Relaxed point defects in Ag2S (Cmcm)

Each is one defect in a periodic cell, named by the atoms that it adds and removes. Nearby atoms may have rearranged, and its site needn't be the most stable one. Unless it was free, the lattice is the bulk crystal's, which may come from another functional.

One Ag vacancy (Ag31S16, charge -1), loosely relaxed in r2SCAN+rVV10:
47
Lattice="0 6.893 -7.0322 0 6.893 7.0322 9.5817 6.893 0" pbc="T T T"
S 2.422 8.742 -5.28
Ag 4.826 9.342 -5.286
S 9.579 12.143 -5.276
Ag 7.207 13.024 -5.276
Ag 7.168 10.334 -3.529
Ag 2.322 10.375 -3.531
Ag 4.795 13.769 -3.528
Ag 9.575 13.783 -3.503
Ag 2.387 7.801 -1.854
S 2.395 5.113 -1.791
S 4.784 8.547 -1.759
Ag 4.791 11.229 -1.761
S 7.191 12.014 -1.787
Ag 7.183 14.704 -1.843
S 4.784 15.435 -1.761
Ag 9.58 18.115 -1.794
Ag 0.001 4.332 -1.731
Ag 7.181 7.797 -1.673
S 2.392 12.014 -1.734
S 9.576 15.437 -1.734
Ag 2.332 3.494 0.019
Ag 4.799 6.882 0.009
Ag 2.412 10.337 0.01
Ag 7.254 10.374 0.006
Ag 4.784 13.771 0.007
Ag 7.18 17.231 0.024
Ag 0.001 6.892 0.053
Ag 7.176 12.827 1.75
S 0.001 5.153 1.754
S 4.821 5.193 1.755
Ag 2.408 5.937 1.759
S 2.355 8.649 1.752
S 7.153 8.743 1.755
Ag 4.751 9.343 1.769
S 4.761 12.088 1.756
Ag 2.369 13.021 1.752
S 7.22 15.54 1.758
Ag 9.579 16.392 1.757
Ag -0.001 6.891 3.46
Ag 2.395 10.339 3.489
Ag 7.251 10.389 3.489
Ag 4.776 13.776 3.503
S 9.574 15.437 5.247
Ag 4.79 11.212 5.27
S 7.185 12.004 5.302
Ag 2.386 7.812 5.357
Ag 9.579 13.784 7.013

One interstitial Ag atom (Ag33S16, charge +1), loosely relaxed in r2SCAN+rVV10:
49
Lattice="0 6.893 -7.0322 0 6.893 7.0322 9.5817 6.893 0" pbc="T T T"
S 9.551 12.083 -5.304
Ag 7.171 12.853 -5.333
S 2.419 8.643 -5.246
Ag 4.793 9.41 -5.182
Ag 0.202 6.75 -3.457
Ag 2.368 10.304 -3.468
Ag 4.734 6.893 -3.44
Ag 7.143 10.486 -3.388
Ag 7.19 14.597 -3.011
S 2.389 5.089 -1.757
Ag 7.182 7.769 -1.801
Ag 2.416 7.815 -1.734
S 4.814 8.589 -1.706
S 9.546 8.603 -1.718
Ag 4.787 11.24 -1.707
S 2.366 12.003 -1.727
S 7.17 12.188 -1.678
S 4.825 15.367 -1.732
S 9.542 15.369 -1.745
Ag 9.56 18.047 -1.725
Ag 9.548 11.251 -1.625
Ag 7.075 14.504 -0.312
Ag 2.423 3.427 0.018
Ag 4.797 6.871 0.005
Ag 2.371 10.304 0.013
Ag 4.429 13.685 0.015
Ag 0.192 6.872 0.061
Ag 7.167 10.534 0.073
Ag 7.201 17.322 0.117
S 7.231 8.685 1.625
Ag 4.806 9.449 1.646
Ag 0.05 2.546 1.651
S 4.789 5.188 1.748
Ag 2.382 5.905 1.805
S 2.438 8.609 1.768
Ag 0.069 9.433 1.795
S 4.786 12.106 1.836
S 9.551 12.116 1.827
Ag 2.367 12.829 1.839
S 7.225 15.657 1.958
Ag 7.164 12.954 2.066
Ag 7.195 10.44 3.39
Ag 4.569 6.821 3.531
Ag 2.45 10.299 3.521
Ag 0.026 6.912 3.574
Ag 2.355 7.856 5.247
Ag 4.786 11.159 5.326
S 7.168 11.97 5.272
Ag 9.58 13.775 7.023

S in place of one Ag atom (Ag31S17, charge +1), loosely relaxed in r2SCAN+rVV10:
48
Lattice="0 6.893 -7.0322 0 6.893 7.0322 9.5817 6.893 0" pbc="T T T"
S 0.044 5.388 -5.298
S 2.075 9.141 -5.279
Ag 4.88 9.497 -5.258
S 4.94 12.065 -5.305
Ag 7.261 13.179 -5.32
Ag 4.756 7.013 -3.58
Ag 7.152 10.164 -3.468
Ag 9.542 13.892 -3.534
Ag 4.834 13.653 -3.426
Ag 2.787 10.398 -3.324
Ag 0.066 4.222 -2.058
S 2.439 5.124 -1.97
Ag 2.364 7.797 -1.849
S 4.745 8.622 -1.777
S 7.267 11.92 -1.772
Ag 7.148 14.613 -1.803
S 4.749 15.429 -1.732
S 9.543 15.415 -1.69
Ag 7.133 7.789 -1.566
S 2.408 12.04 -1.575
Ag 0.041 11.13 -1.548
Ag 4.832 11.389 -1.403
Ag 0.036 6.567 -0.245
Ag 4.744 6.723 -0.181
Ag 2.805 3.577 -0.149
Ag 9.568 6.977 -0.061
Ag 2.323 10.222 0.041
Ag 7.122 10.3 0.032
Ag 7.164 17.103 -0.046
Ag 4.765 13.918 0.15
S 0.09 2.968 1.664
S 0.178 5.085 1.694
Ag 4.377 9.053 1.707
S 7.225 15.399 1.726
Ag 2.568 5.963 1.838
S 2.009 8.493 1.75
S 6.722 8.778 1.839
S 4.762 12.154 1.793
Ag 7.268 12.769 1.79
Ag 2.417 13.115 1.762
Ag 9.414 16.655 1.766
Ag 2.374 10.226 3.423
Ag 7.236 10.351 3.573
Ag 0.051 6.55 3.652
Ag 4.86 11.236 4.951
S 9.536 15.387 5.109
S 7.246 12.005 5.337
Ag 2.361 7.855 5.384

Ag in place of one S atom (Ag33S15, charge +1), loosely relaxed in r2SCAN+rVV10:
48
Lattice="0 6.893 -7.0322 0 6.893 7.0322 9.5817 6.893 0" pbc="T T T"
Ag 7.157 12.778 -5.351
S 2.437 8.649 -5.253
Ag 4.799 9.529 -5.265
S 9.575 12.201 -5.267
Ag 2.247 10.521 -3.731
Ag 4.761 6.967 -3.492
Ag 7.187 10.334 -3.465
Ag 9.573 13.537 -3.244
Ag 0 11.136 -1.944
Ag 7.139 7.819 -1.791
S 4.771 8.655 -1.764
Ag 4.784 11.349 -1.794
S 2.371 12.042 -1.848
S 4.786 15.469 -1.761
Ag 2.409 7.802 -1.67
S 0.006 8.477 -1.665
S 7.21 12.025 -1.726
Ag 7.174 14.719 -1.713
S 2.355 5.111 -1.649
Ag 9.575 11.06 -1.603
Ag 2.381 10.367 -0.096
Ag 7.198 17.286 -0.104
Ag 4.804 6.96 -0.042
Ag 4.77 13.791 0.01
Ag 2.294 3.463 0.105
Ag 7.255 10.446 0.094
Ag 9.509 13.904 0.344
Ag 2.327 6.155 1.62
Ag 9.575 11.487 1.594
S 4.748 5.287 1.698
S 7.176 8.657 1.694
S 2.408 8.786 1.743
S 7.184 15.665 1.708
Ag 0.016 1.875 1.849
Ag 4.805 9.508 1.838
Ag 0.003 9.586 1.826
S 4.818 12.168 1.817
Ag 2.412 12.78 1.752
Ag 7.238 13.022 1.773
Ag 0.064 6.832 3.167
Ag 7.328 10.405 3.337
Ag 4.814 6.918 3.492
Ag 2.381 10.376 3.582
S 7.207 12.019 5.128
S 9.557 15.308 5.095
Ag 2.399 7.83 5.291
Ag 4.787 11.241 5.256
Ag 9.565 13.596 6.812

Ag in place of one S atom (Ag33S15, charge -1), loosely relaxed in r2SCAN+rVV10:
48
Lattice="0 6.893 -7.0322 0 6.893 7.0322 9.5817 6.893 0" pbc="T T T"
S 2.393 8.562 -5.219
Ag 4.714 9.554 -5.202
Ag 7.251 12.803 -5.179
Ag 2.267 10.682 -3.82
Ag 4.737 6.957 -3.531
Ag 7.17 10.3 -3.534
Ag 0.041 6.645 -3.337
Ag 9.562 18.059 -2.06
Ag 7.168 7.816 -1.781
Ag 4.787 11.291 -1.765
S 7.215 11.944 -1.814
Ag 7.162 14.615 -1.789
S 2.392 5.116 -1.692
Ag 2.397 7.807 -1.663
S 4.78 8.593 -1.749
S 2.361 11.98 -1.72
S 9.57 15.365 -1.702
Ag 0.022 4.262 -1.463
Ag 9.533 20.428 -0.177
Ag 7.197 17.205 -0.145
Ag 4.865 6.94 0.029
Ag 2.426 10.337 -0.001
Ag 4.796 13.859 -0.023
Ag 2.289 3.674 0.319
Ag 7.343 10.677 0.32
Ag 9.554 13.823 0.279
Ag 2.376 6.216 1.695
S 7.123 8.502 1.712
Ag 4.874 9.598 1.73
S 4.692 12.205 1.728
Ag 2.31 12.841 1.657
S 7.102 15.636 1.672
Ag 0.015 4.697 1.751
S 4.863 5.27 1.799
S 2.49 8.775 1.812
Ag 9.549 8.834 1.758
Ag 0.003 9.442 1.752
Ag 7.238 13.104 1.785
S 9.575 18.908 1.761
Ag 0.109 6.928 3.222
Ag 7.326 10.594 3.165
Ag 4.806 6.953 3.539
Ag 2.389 10.337 3.629
Ag 4.798 11.29 5.234
S 7.19 12.019 5.21
S 9.575 15.354 5.205
Ag 2.417 7.757 5.313
S 4.788 8.644 5.269

Ag in place of one S atom (Ag33S15, charge -3), loosely relaxed in r2SCAN+rVV10:
48
Lattice="0 6.893 -7.0322 0 6.893 7.0322 9.5817 6.893 0" pbc="T T T"
S 2.415 8.213 -5.454
Ag 7.102 12.485 -5.409
S 9.56 12.118 -5.259
Ag 4.547 9.451 -5.003
Ag 2.139 10.77 -3.919
Ag 4.779 6.876 -3.499
Ag 7.192 10.234 -3.527
Ag 0.034 6.725 -3.355
Ag 7.218 14.58 -1.88
S 9.57 15.547 -1.873
S 4.711 8.578 -1.811
Ag 4.767 11.34 -1.791
S 7.18 11.911 -1.841
S 4.87 15.501 -1.778
S 2.397 5.106 -1.588
S 2.395 11.991 -1.628
Ag 2.337 7.803 -1.505
Ag 0 4.384 -1.361
Ag 7.2 8.024 -1.355
Ag 7.285 17.143 -0.261
Ag 4.787 6.892 0.019
Ag 2.422 10.315 0.057
Ag 4.802 13.842 0.071
Ag 9.527 14.073 0.189
Ag 2.21 3.493 0.305
Ag 7.383 10.563 0.33
Ag 2.334 6.248 1.527
S 7.126 8.18 1.457
Ag 7.23 13.129 1.541
Ag 0.002 4.827 1.612
S 6.941 15.663 1.624
Ag 0.006 9.604 1.75
S 4.669 5.172 1.826
S 4.837 12.059 1.816
S 2.655 8.81 1.906
Ag 5.065 9.454 1.878
Ag 2.416 12.524 1.919
Ag 9.565 9.06 2.015
Ag 0.129 7.106 3.035
Ag 7.419 10.701 3.107
Ag 4.797 6.934 3.499
Ag 2.357 10.236 3.812
Ag 9.572 11.495 4.653
S 0.012 8.497 5.077
Ag 4.833 11.245 5.194
S 7.196 12.13 5.272
Ag 2.427 7.783 5.671
Ag 0.021 6.811 6.917

Ag in place of one S atom (Ag33S15, charge -2, atomic moments summing to 0.7 μB), loosely relaxed in r2SCAN+rVV10:
48
Lattice="0 6.893 -7.0322 0 6.893 7.0322 9.5817 6.893 0" pbc="T T T"
S 0 5.175 -5.276
S 2.406 8.419 -5.208
S 4.807 12.124 -5.204
Ag 7.206 12.693 -5.214
Ag 4.644 9.517 -5.118
Ag 2.197 10.655 -3.856
Ag 4.722 6.929 -3.549
Ag 7.162 10.29 -3.533
Ag 0.034 6.707 -3.371
Ag 9.555 18.131 -2.16
Ag 7.176 7.821 -1.834
S 4.765 8.554 -1.752
Ag 4.786 11.265 -1.779
S 7.209 11.924 -1.803
S 9.561 15.418 -1.757
S 2.373 11.958 -1.726
Ag 7.168 14.596 -1.75
S 2.409 5.105 -1.643
Ag 2.374 7.756 -1.483
Ag 0.028 4.311 -1.412
Ag 7.22 17.23 -0.158
Ag 9.549 20.507 -0.142
Ag 2.428 10.325 0.003
Ag 4.803 13.866 -0.012
Ag 4.883 6.927 0.061
Ag 2.249 3.602 0.343
Ag 7.389 10.611 0.319
Ag 9.569 13.982 0.308
S 7.018 15.662 1.648
Ag 0.012 4.796 1.713
Ag 2.377 6.212 1.676
S 7.114 8.372 1.684
Ag 4.937 9.553 1.71
S 4.76 12.16 1.707
Ag 2.369 12.728 1.669
Ag 7.235 13.108 1.722
S 2.561 8.798 1.846
Ag 9.55 8.949 1.79
Ag 0.001 9.55 1.788
Ag 7.372 10.582 3.124
Ag 0.094 7.042 3.166
Ag 4.803 6.962 3.529
Ag 2.364 10.351 3.658
S 0.004 8.491 5.211
Ag 4.803 11.281 5.197
S 7.179 12.035 5.189
Ag 2.421 7.736 5.323
S 4.792 8.643 5.27
